Relaxed structures from a DFT study of Cl substituting for Si at the coincidence interface of Si-terminated NiSi2(111) with Ti-terminated TiN(111)

They can include metastable forms and reference structures, such as a clean host or a free molecule. Learned potentials proposed many of the starting structures, and made any amorphous part.

A periodic cell (ClN36Ni35Si69Ti48), relaxed in r2SCAN with the first 45 atoms held:
189
Lattice="9.52 3.2978 0 -7.616 6.5957 0 0 0 25.4853" pbc="T T T"
N 3.16 1.16 19.832
N 0.298 1.735 19.925
N 5.089 3.35 19.925
N -3.524 4.99 19.925
N -2.553 2.259 19.969
N 7.909 2.808 19.999
N 2.236 3.923 19.963
N -0.642 4.45 19.999
N -6.387 5.575 19.963
N 4.115 6.116 19.999
N 1.256 6.656 20.042
N -1.602 7.174 19.963
Ti 4.713 1.685 20.968
Ti 1.928 2.243 20.968
Ti -4.779 6.147 20.968
Ti -0.06 0.109 21.111
Ti 3.859 4.474 21.111
Ti -1.936 5.493 21.111
Ti -0.968 2.774 21.222
Ti -3.791 3.374 21.222
Ti 6.621 3.927 21.222
Ti 0.981 4.978 21.207
Ti 2.846 7.258 21.207
Ti -0.061 7.733 21.207
Si 1.123 2.339 23.24
Si 5.199 2.334 23.24
Si -4.46 5.403 23.24
Si 2.999 5.609 23.225
Si -0.523 5.67 23.225
Si 1.291 8.69 23.225
Si -2.553 2.259 23.274
Ni 3.16 1.16 23.7
Ni -0.689 1.115 23.899
Ni -2.493 4.446 23.899
Ni 5.044 4.515 23.899
Ni 1.221 4.475 24.158
Ni 3.162 7.718 24.158
Ni -0.617 7.777 24.158
Si -0.659 3.339 24.746
Si 3.171 3.349 24.654
Si 6.956 3.378 24.746
Si -6.358 6.672 24.654
Si -2.567 6.651 24.654
Si 5.086 6.657 24.746
Si 1.256 6.656 24.872
Si 3.163 1.19 0.646
Si -0.652 1.183 0.752
Si -2.543 4.489 0.756
Si 5.062 4.493 0.755
Si 1.259 4.498 0.907
Si -0.638 7.785 0.904
Si 3.159 7.791 0.902
Ni -6.354 6.741 1.547
Ni -0.671 3.367 1.592
Ni 3.198 3.368 1.552
Ni 6.963 3.424 1.593
Ni -2.588 6.678 1.555
Ni 5.097 6.684 1.595
Ni 1.267 6.7 1.702
Si -4.474 5.603 2.343
Si -0.662 5.588 2.348
Si -2.55 2.298 2.397
Si 1.273 2.319 2.353
Si 5.076 2.286 2.357
Si 3.186 5.581 2.367
Si 1.266 8.926 2.366
Si -0.652 3.419 3.917
Si 3.195 3.413 3.897
Si 6.975 3.439 3.922
Si -2.567 6.717 3.897
Si 5.077 6.721 3.922
Si -6.349 6.766 3.893
Si 1.274 6.739 3.974
Ni -2.554 2.328 4.729
Ni 5.099 2.312 4.696
Ni 1.275 2.375 4.686
Ni -4.488 5.63 4.669
Ni -0.641 5.631 4.655
Ni 3.178 5.615 4.69
Ni 1.277 8.961 4.689
Si -2.555 4.561 5.413
Si 3.167 1.242 5.464
Si -0.617 1.261 5.467
Si 5.061 4.516 5.484
Si 1.262 4.559 5.503
Si -0.613 7.827 5.479
Si 3.157 7.827 5.489
Si -2.55 2.372 7.033
Si 1.292 2.387 7.044
Si 5.072 2.351 7.048
Si -4.472 5.697 7.025
Si -0.625 5.69 7
Si 3.149 5.651 7.041
Si 1.297 8.983 7.036
Ni 3.168 1.282 7.742
Ni -2.526 4.623 7.666
Ni -0.612 1.288 7.765
Ni 1.26 4.603 7.845
Ni 5.032 4.569 7.792
Ni -0.593 7.847 7.798
Ni 3.147 7.861 7.808
Si -0.661 3.49 8.518
Si 6.974 3.479 8.472
Si 5.097 6.821 8.492
Si 3.13 3.389 8.732
Si -6.272 6.804 8.704
Si 1.296 6.782 8.698
Si -2.611 6.86 8.718
Si -2.509 4.652 9.925
Si -0.648 1.298 10.079
Si 5.001 4.558 10.101
Si -0.569 7.885 10.137
Si 1.234 4.594 10.194
Si 3.178 7.907 10.197
Ni 6.976 3.498 10.696
Ni 5.157 6.725 10.709
Ni -0.756 3.538 10.784
Ni -6.473 6.777 10.999
Ni -2.407 6.995 11.024
Ni 3.054 3.537 11.11
Ni 1.293 6.766 11.071
Si -0.631 5.7 11.643
Si 3.121 1.235 11.691
Si -2.508 2.25 11.658
Si 0.94 2.412 11.661
Si 5.159 2.703 11.701
Si 3.286 5.742 11.673
Si 1.16 8.997 11.664
Cl -3.785 4.996 12.242
Ti -0.924 2.821 13.742
Ti 6.675 3.847 13.7
Ti 0.958 5.018 13.694
Ti -0.005 7.682 13.704
Ti 0.007 0.07 13.838
Ti 3.797 4.422 13.812
Ti -1.94 5.547 13.822
Ti 5.679 6.591 13.795
Ti 2.777 7.194 13.767
Ti 4.731 1.659 13.874
Ti 1.928 2.269 13.886
Ti -4.826 6.146 13.901
N -1.284 1.164 14.923
N 6.355 2.225 14.941
N -2.243 3.878 14.933
N 5.389 4.953 14.941
N 1.553 0.634 15.021
N 3.509 2.799 15.011
N 0.627 3.38 14.971
N 2.524 5.559 14.957
N -0.312 6.082 14.965
N -3.209 6.613 15.012
N 4.397 7.727 14.964
N 1.542 8.3 14.961
Ti 3.155 1.154 16.213
Ti 0.285 1.708 16.197
Ti -2.547 2.238 16.162
Ti 7.905 2.796 16.166
Ti 5.081 3.35 16.187
Ti 2.212 3.918 16.195
Ti -0.651 4.438 16.169
Ti -3.511 4.975 16.201
Ti -6.378 5.543 16.203
Ti 4.109 6.101 16.181
Ti 1.257 6.645 16.19
Ti -1.596 7.188 16.186
N -0.042 0.049 17.459
N 4.769 1.703 17.451
N 1.877 2.271 17.452
N -0.978 2.806 17.464
N -3.82 3.34 17.464
N 6.657 3.905 17.463
N 3.802 4.471 17.458
N 0.939 5.011 17.465
N -1.903 5.531 17.455
N -4.782 6.08 17.453
N 2.829 7.196 17.468
N -0.011 7.741 17.461
Ti 1.556 0.603 18.687
Ti -1.286 1.154 18.743
Ti 6.363 2.256 18.736
Ti 3.482 2.822 18.686
Ti 0.605 3.381 18.734
Ti -2.232 3.903 18.747
Ti -5.108 4.427 18.738
Ti 5.379 5.007 18.741
Ti -3.173 6.64 18.687
Ti 2.518 5.564 18.769
Ti -0.322 6.104 18.765
Ti 1.567 8.294 18.767

A periodic cell (ClN36Ni35Si69Ti48), relaxed in r2SCAN with the first 45 atoms held:
189
Lattice="9.52 3.2978 0 -7.616 6.5957 0 0 0 25.4853" pbc="T T T"
N 3.16 1.16 19.832
N 0.298 1.735 19.925
N 5.089 3.35 19.925
N -3.524 4.99 19.925
N -2.553 2.259 19.969
N 7.909 2.808 19.999
N 2.236 3.923 19.963
N -0.642 4.45 19.999
N -6.387 5.575 19.963
N 4.115 6.116 19.999
N 1.256 6.656 20.042
N -1.602 7.174 19.963
Ti 4.713 1.685 20.968
Ti 1.928 2.243 20.968
Ti -4.779 6.147 20.968
Ti -0.06 0.109 21.111
Ti 3.859 4.474 21.111
Ti -1.936 5.493 21.111
Ti -0.968 2.774 21.222
Ti -3.791 3.374 21.222
Ti 6.621 3.927 21.222
Ti 0.981 4.978 21.207
Ti 2.846 7.258 21.207
Ti -0.061 7.733 21.207
Si 1.123 2.339 23.24
Si 5.199 2.334 23.24
Si -4.46 5.403 23.24
Si 2.999 5.609 23.225
Si -0.523 5.67 23.225
Si 1.291 8.69 23.225
Si -2.553 2.259 23.274
Ni 3.16 1.16 23.7
Ni -0.689 1.115 23.899
Ni -2.493 4.446 23.899
Ni 5.044 4.515 23.899
Ni 1.221 4.475 24.158
Ni 3.162 7.718 24.158
Ni -0.617 7.777 24.158
Si -0.659 3.339 24.746
Si 3.171 3.349 24.654
Si 6.956 3.378 24.746
Si -6.358 6.672 24.654
Si -2.567 6.651 24.654
Si 5.086 6.657 24.746
Si 1.256 6.656 24.872
Si 3.159 1.16 0.644
Si -0.654 1.154 0.751
Si -2.545 4.456 0.75
Si 5.061 4.466 0.75
Si 1.256 4.463 0.903
Si -0.645 7.752 0.903
Si 3.154 7.754 0.903
Ni 3.198 3.333 1.545
Ni -2.593 6.635 1.546
Ni -6.358 6.702 1.546
Ni -0.673 3.333 1.593
Ni 6.958 3.392 1.594
Ni 5.097 6.648 1.593
Ni 1.256 6.656 1.695
Si 5.072 2.237 2.343
Si 1.271 2.277 2.343
Si -4.479 5.561 2.344
Si -2.552 2.259 2.403
Si -0.67 5.546 2.357
Si 3.181 5.542 2.357
Si 1.258 8.88 2.357
Si -0.655 3.347 3.918
Si 3.193 3.344 3.885
Si 6.963 3.368 3.919
Si -2.579 6.633 3.886
Si -6.365 6.689 3.886
Si 5.077 6.654 3.918
Si 1.256 6.654 3.964
Ni 5.087 2.217 4.67
Ni -2.553 2.258 4.745
Ni 1.28 2.299 4.67
Ni -0.659 5.548 4.674
Ni 3.172 5.55 4.674
Ni -4.503 5.556 4.67
Ni 1.255 8.865 4.674
Si -0.609 1.165 5.438
Si 5.051 4.419 5.44
Si -2.577 4.486 5.439
Si 3.16 1.158 5.471
Si 1.261 4.477 5.488
Si -0.632 7.739 5.488
Si 3.14 7.748 5.488
Si 5.057 2.215 7.021
Si -2.553 2.258 7.042
Si 1.295 2.275 7.02
Si 3.149 5.548 7.016
Si -4.49 5.582 7.021
Si -0.65 5.569 7.016
Si 1.268 8.847 7.016
Ni -0.585 1.137 7.715
Ni 5.013 4.411 7.717
Ni -2.566 4.524 7.717
Ni 3.159 1.159 7.766
Ni 1.271 4.489 7.823
Ni -0.628 7.725 7.823
Ni 3.125 7.751 7.825
Si -0.669 3.347 8.441
Si 6.969 3.38 8.442
Si 5.083 6.643 8.443
Si 3.127 3.263 8.73
Si -6.262 6.676 8.73
Si -2.62 6.731 8.73
Si 1.255 6.655 8.681
Si -0.559 1.118 10.029
Si 4.983 4.4 10.03
Si -2.562 4.555 10.03
Si 1.275 4.481 10.172
Si -0.636 7.725 10.172
Si 3.126 7.76 10.173
Ni 7.022 3.347 10.644
Ni -0.667 3.409 10.643
Ni 5.027 6.615 10.645
Ni 3.051 3.377 11.11
Ni -6.322 6.552 11.109
Ni -2.481 6.742 11.109
Ni 1.255 6.655 11.064
Si 0.926 2.244 11.662
Si 5.214 2.55 11.662
Si -4.278 5.281 11.663
Si -0.64 5.478 11.66
Si 3.221 5.603 11.661
Si 1.186 8.884 11.659
Si 3.159 1.16 11.774
Cl -2.555 2.258 12.124
Ti 0.964 5.046 13.725
Ti 2.796 7.211 13.726
Ti 0.005 7.716 13.724
Ti 0.014 0.072 13.825
Ti -0.915 2.85 13.761
Ti -3.881 3.384 13.763
Ti 6.658 3.845 13.763
Ti 3.787 4.429 13.826
Ti -1.94 5.578 13.825
Ti 4.728 1.67 13.891
Ti 1.935 2.266 13.89
Ti -4.802 6.144 13.89
N -1.281 1.176 14.928
N -2.25 3.904 14.927
N 5.392 4.998 14.928
N 1.557 0.636 15.023
N 6.353 2.231 14.966
N 3.506 2.81 15.024
N 0.636 3.391 14.966
N -5.128 4.456 14.966
N 2.534 5.576 14.964
N -0.32 6.09 14.964
N -3.202 6.63 15.023
N 1.552 8.304 14.964
Ti 3.159 1.16 16.221
Ti 0.286 1.718 16.194
Ti -2.553 2.26 16.162
Ti 7.91 2.807 16.177
Ti 5.078 3.37 16.195
Ti 2.209 3.925 16.199
Ti -0.644 4.452 16.177
Ti -3.503 4.989 16.194
Ti -6.376 5.552 16.199
Ti 4.114 6.115 16.178
Ti 1.255 6.657 16.193
Ti -1.588 7.197 16.198
N -0.039 0.057 17.46
N 4.768 1.714 17.454
N 1.876 2.276 17.453
N -0.977 2.812 17.461
N -3.819 3.348 17.461
N 6.658 3.917 17.461
N 3.803 4.482 17.46
N 0.94 5.019 17.468
N -1.902 5.538 17.46
N -4.781 6.086 17.454
N 2.831 7.203 17.468
N -0.005 7.748 17.468
Ti 1.555 0.606 18.688
Ti -1.285 1.157 18.746
Ti 6.364 2.26 18.736
Ti 3.482 2.827 18.689
Ti 0.605 3.385 18.736
Ti -2.232 3.907 18.746
Ti -5.106 4.431 18.736
Ti 5.379 5.011 18.746
Ti -3.174 6.644 18.689
Ti 2.519 5.566 18.768
Ti -0.32 6.107 18.768
Ti 1.567 8.296 18.769

A periodic cell (ClN36Ni35Si69Ti48), relaxed in r2SCAN with the first 45 atoms held:
189
Lattice="9.52 3.2978 0 -7.616 6.5957 0 0 0 25.4853" pbc="T T T"
N 3.16 1.16 19.832
N 0.298 1.735 19.925
N 5.089 3.35 19.925
N -3.524 4.99 19.925
N -2.553 2.259 19.969
N 7.909 2.808 19.999
N 2.236 3.923 19.963
N -0.642 4.45 19.999
N -6.387 5.575 19.963
N 4.115 6.116 19.999
N 1.256 6.656 20.042
N -1.602 7.174 19.963
Ti 4.713 1.685 20.968
Ti 1.928 2.243 20.968
Ti -4.779 6.147 20.968
Ti -0.06 0.109 21.111
Ti 3.859 4.474 21.111
Ti -1.936 5.493 21.111
Ti -0.968 2.774 21.222
Ti -3.791 3.374 21.222
Ti 6.621 3.927 21.222
Ti 0.981 4.978 21.207
Ti 2.846 7.258 21.207
Ti -0.061 7.733 21.207
Si 1.123 2.339 23.24
Si 5.199 2.334 23.24
Si -4.46 5.403 23.24
Si 2.999 5.609 23.225
Si -0.523 5.67 23.225
Si 1.291 8.69 23.225
Si -2.553 2.259 23.274
Ni 3.16 1.16 23.7
Ni -0.689 1.115 23.899
Ni -2.493 4.446 23.899
Ni 5.044 4.515 23.899
Ni 1.221 4.475 24.158
Ni 3.162 7.718 24.158
Ni -0.617 7.777 24.158
Si -0.659 3.339 24.746
Si 3.171 3.349 24.654
Si 6.956 3.378 24.746
Si -6.358 6.672 24.654
Si -2.567 6.651 24.654
Si 5.086 6.657 24.746
Si 1.256 6.656 24.872
Si 3.161 1.17 0.639
Si -0.653 1.162 0.748
Si -2.544 4.467 0.748
Si 5.06 4.473 0.749
Si 1.251 4.475 0.901
Si -0.641 7.763 0.9
Si 3.156 7.759 0.899
Ni 3.19 3.347 1.536
Ni -6.351 6.708 1.528
Ni -2.589 6.651 1.541
Ni -0.677 3.341 1.591
Ni 6.96 3.402 1.591
Ni 5.102 6.657 1.59
Ni 1.257 6.666 1.7
Si 1.268 2.282 2.327
Si 5.066 2.257 2.33
Si -4.473 5.573 2.331
Si 1.266 8.895 2.344
Si -2.552 2.268 2.405
Si -0.673 5.556 2.35
Si 3.186 5.554 2.351
Si -0.66 3.361 3.914
Si 3.181 3.37 3.874
Si 6.966 3.389 3.914
Si -6.353 6.703 3.864
Si -2.575 6.665 3.878
Si 5.087 6.673 3.913
Si 1.261 6.675 3.967
Ni 1.269 2.301 4.644
Ni 5.071 2.262 4.65
Ni -4.486 5.579 4.652
Ni -0.665 5.566 4.668
Ni 3.185 5.574 4.668
Ni 1.273 8.898 4.655
Ni -2.551 2.268 4.75
Si -2.578 4.498 5.438
Si 1.267 4.486 5.439
Si -0.636 7.78 5.416
Si -0.609 1.186 5.458
Si 3.155 1.184 5.452
Si 5.053 4.449 5.466
Si 3.158 7.778 5.465
Si 1.285 2.289 6.994
Si 5.041 2.272 6.997
Si -4.477 5.612 7.003
Si -0.66 5.598 7.002
Si 3.16 5.576 7.011
Si 1.292 8.893 6.994
Si -2.554 2.282 7.052
Ni 3.156 1.193 7.743
Ni -2.573 4.525 7.72
Ni 1.27 4.497 7.73
Ni -0.628 7.798 7.692
Ni -0.592 1.166 7.763
Ni 5.014 4.453 7.775
Ni 3.153 7.79 7.787
Si -0.646 3.4 8.457
Si 6.97 3.404 8.465
Si 1.243 6.679 8.549
Si 5.072 6.684 8.496
Si -2.576 6.736 8.61
Si 3.116 3.294 8.735
Si -6.26 6.713 8.732
Si -2.548 4.516 10.045
Si -0.639 7.921 9.992
Si -0.553 1.159 10.092
Si 1.281 4.468 10.083
Si 4.993 4.452 10.103
Si 3.214 7.825 10.132
Ni -0.71 3.365 10.667
Ni 7.011 3.519 10.703
Ni 5.064 6.613 10.729
Ni 1.346 6.782 10.803
Ni -2.539 6.802 10.879
Ni 3.096 3.4 11.127
Ni -6.34 6.595 11.143
Si 3.17 5.639 11.645
Si 0.911 2.34 11.705
Si -2.526 2.352 11.661
Si 5.252 2.543 11.671
Si -4.235 5.315 11.661
Si 1.144 8.918 11.667
Si 3.169 1.179 11.786
Cl -0.503 6.004 12.157
Ti -3.862 3.375 13.705
Ti 6.669 3.854 13.692
Ti 2.799 7.222 13.727
Ti 0.015 0.069 13.835
Ti -0.941 2.809 13.768
Ti 3.783 4.433 13.809
Ti 0.974 4.987 13.771
Ti -0.001 7.738 13.813
Ti 4.724 1.688 13.907
Ti 1.935 2.263 13.899
Ti -1.975 5.544 13.864
Ti -4.799 6.145 13.892
N -1.288 1.166 14.92
N -2.251 3.884 14.933
N -5.121 4.444 14.946
N 5.393 4.997 14.893
N 1.556 0.633 15.032
N 6.351 2.252 14.977
N 3.506 2.817 15.027
N 0.621 3.372 14.988
N 2.53 5.572 14.964
N -0.327 6.077 15.005
N -3.2 6.632 15.033
N 1.567 8.306 14.983
Ti -2.56 2.255 16.145
Ti 3.159 1.158 16.226
Ti 0.286 1.716 16.201
Ti 7.911 2.815 16.184
Ti 5.087 3.372 16.188
Ti 2.212 3.918 16.209
Ti -0.652 4.441 16.198
Ti -3.51 4.978 16.195
Ti -6.372 5.545 16.203
Ti 4.117 6.113 16.161
Ti 1.262 6.654 16.209
Ti -1.594 7.199 16.217
N -0.037 0.053 17.465
N 4.768 1.717 17.457
N 1.876 2.274 17.46
N -0.981 2.805 17.467
N -3.822 3.344 17.461
N 6.656 3.916 17.465
N 3.804 4.482 17.457
N 0.94 5.014 17.473
N -1.905 5.535 17.465
N -4.781 6.084 17.456
N 2.835 7.2 17.47
N -0.006 7.748 17.473
Ti 1.556 0.606 18.691
Ti -1.287 1.158 18.746
Ti 6.363 2.26 18.741
Ti 3.483 2.825 18.69
Ti 0.607 3.383 18.742
Ti -2.234 3.904 18.747
Ti -5.108 4.43 18.737
Ti 5.379 5.011 18.742
Ti -3.175 6.642 18.691
Ti 2.521 5.566 18.77
Ti -0.32 6.106 18.774
Ti 1.567 8.295 18.773

A periodic cell (ClN36Ni35Si69Ti48), relaxed in r2SCAN with the first 45 atoms held:
189
Lattice="9.52 3.2978 0 -7.616 6.5957 0 0 0 25.4853" pbc="T T T"
N 3.16 1.16 19.832
N 0.298 1.735 19.925
N 5.089 3.35 19.925
N -3.524 4.99 19.925
N -2.553 2.259 19.969
N 7.909 2.808 19.999
N 2.236 3.923 19.963
N -0.642 4.45 19.999
N -6.387 5.575 19.963
N 4.115 6.116 19.999
N 1.256 6.656 20.042
N -1.602 7.174 19.963
Ti 4.713 1.685 20.968
Ti 1.928 2.243 20.968
Ti -4.779 6.147 20.968
Ti -0.06 0.109 21.111
Ti 3.859 4.474 21.111
Ti -1.936 5.493 21.111
Ti -0.968 2.774 21.222
Ti -3.791 3.374 21.222
Ti 6.621 3.927 21.222
Ti 0.981 4.978 21.207
Ti 2.846 7.258 21.207
Ti -0.061 7.733 21.207
Si 1.123 2.339 23.24
Si 5.199 2.334 23.24
Si -4.46 5.403 23.24
Si 2.999 5.609 23.225
Si -0.523 5.67 23.225
Si 1.291 8.69 23.225
Si -2.553 2.259 23.274
Ni 3.16 1.16 23.7
Ni -0.689 1.115 23.899
Ni -2.493 4.446 23.899
Ni 5.044 4.515 23.899
Ni 1.221 4.475 24.158
Ni 3.162 7.718 24.158
Ni -0.617 7.777 24.158
Si -0.659 3.339 24.746
Si 3.171 3.349 24.654
Si 6.956 3.378 24.746
Si -6.358 6.672 24.654
Si -2.567 6.651 24.654
Si 5.086 6.657 24.746
Si 1.256 6.656 24.872
Si 3.19 1.179 0.649
Si 5.093 4.485 0.749
Si -0.614 1.175 0.75
Si -2.522 4.478 0.751
Si 1.29 4.488 0.901
Si -0.609 7.774 0.904
Si 3.179 7.775 0.899
Ni 3.235 3.363 1.548
Ni -0.64 3.363 1.585
Ni 7.008 3.422 1.585
Ni -6.314 6.719 1.562
Ni -2.556 6.658 1.554
Ni 5.116 6.67 1.577
Ni 1.291 6.676 1.708
Si 1.308 2.308 2.325
Si 5.122 2.272 2.325
Si -2.523 2.299 2.373
Si -4.432 5.574 2.353
Si -0.632 5.572 2.368
Si 3.218 5.572 2.375
Si 1.303 8.901 2.36
Si -0.594 3.408 3.903
Si 3.269 3.4 3.889
Si 7.049 3.438 3.904
Si -6.285 6.728 3.904
Si -2.505 6.687 3.892
Si 5.122 6.7 3.905
Si 1.323 6.699 3.982
Ni 5.199 2.297 4.638
Ni 1.342 2.36 4.646
Ni -2.507 2.345 4.692
Ni -4.409 5.583 4.692
Ni -0.594 5.6 4.695
Ni 3.238 5.594 4.714
Ni 1.331 8.914 4.683
Si -0.576 1.249 5.357
Si 3.264 1.234 5.362
Si 5.149 4.489 5.448
Si -2.472 4.527 5.494
Si 1.322 4.537 5.508
Si -0.561 7.785 5.495
Si 3.22 7.793 5.507
Si 5.222 2.318 7.007
Si -2.464 2.359 7.024
Si 1.379 2.393 6.994
Si -4.301 5.616 7.03
Si 1.308 8.908 7.022
Si -0.545 5.615 7.07
Si 3.248 5.599 7.073
Ni 3.322 1.248 7.588
Ni -0.564 1.263 7.578
Ni 5.158 4.495 7.734
Ni -2.417 4.566 7.82
Ni 1.356 4.553 7.846
Ni -0.523 7.788 7.841
Ni 3.233 7.819 7.868
Si -6.253 6.74 8.102
Si 7.139 3.474 8.53
Si 5.194 6.708 8.477
Si -0.516 3.363 8.681
Si 3.273 3.354 8.666
Si 1.362 6.693 8.724
Si -2.527 6.807 8.705
Cl 1.4 1.103 9.95
Si 5.224 4.493 10.046
Si -2.362 4.58 10.12
Si -0.514 7.859 10.172
Si 1.396 4.449 10.254
Si 3.274 7.8 10.285
Ni 5.25 6.68 10.688
Ni 7.215 3.508 10.779
Ni -0.558 3.491 11.036
Ni 3.349 3.509 11.004
Ni 1.364 6.671 11.071
Ni -2.384 6.832 11.079
Si -2.572 2.367 11.706
Si 5.387 2.631 11.716
Si -0.548 5.656 11.672
Si 3.392 5.68 11.651
Ni -6.133 6.392 11.743
Si 1.258 8.827 11.738
Si -0.444 1.335 11.798
Si 3.333 1.297 11.825
Si -4.046 5.323 11.756
Ti 1.851 2.221 13.709
Ti -3.879 3.359 13.723
Ti 6.699 3.869 13.726
Ti 0.921 5.017 13.71
Ti 2.771 7.217 13.731
Ti -0.999 2.812 13.807
Ti 3.787 4.4 13.799
Ti -1.957 5.56 13.8
Ti -0.019 7.704 13.753
Ti -0.024 0.047 13.937
Ti 4.763 1.67 13.916
Ti -4.8 6.145 13.927
N 0.612 3.366 14.92
N -2.283 3.899 14.94
N 5.378 4.986 14.906
N 2.517 5.553 14.924
N 1.552 0.641 15.031
N -1.303 1.169 15.011
N 6.364 2.246 14.989
N 3.454 2.781 14.959
N -0.329 6.073 14.973
N -3.195 6.628 15.031
N 4.382 7.744 14.952
N 1.536 8.271 15.013
Ti 3.146 1.175 16.207
Ti 0.295 1.728 16.205
Ti -2.581 2.253 16.178
Ti 7.895 2.794 16.215
Ti 5.064 3.367 16.183
Ti 2.194 3.907 16.154
Ti -0.66 4.443 16.17
Ti -3.516 4.981 16.197
Ti -6.376 5.533 16.221
Ti 4.098 6.104 16.159
Ti 1.254 6.633 16.196
Ti -1.599 7.183 16.207
N 4.762 1.71 17.449
N 1.875 2.278 17.45
N 3.789 4.472 17.443
N -0.041 0.055 17.47
N -0.986 2.807 17.468
N -3.836 3.345 17.465
N 6.642 3.911 17.469
N 0.935 5.002 17.459
N -1.907 5.53 17.462
N -4.785 6.088 17.456
N 2.826 7.193 17.469
N -0.01 7.734 17.478
Ti 1.554 0.605 18.691
Ti 6.357 2.259 18.74
Ti 3.476 2.824 18.681
Ti 0.605 3.383 18.734
Ti -2.235 3.907 18.747
Ti -5.11 4.427 18.737
Ti 5.373 5.008 18.742
Ti -3.178 6.642 18.689
Ti -1.29 1.158 18.752
Ti 2.518 5.561 18.762
Ti -0.323 6.103 18.77
Ti 1.566 8.291 18.777
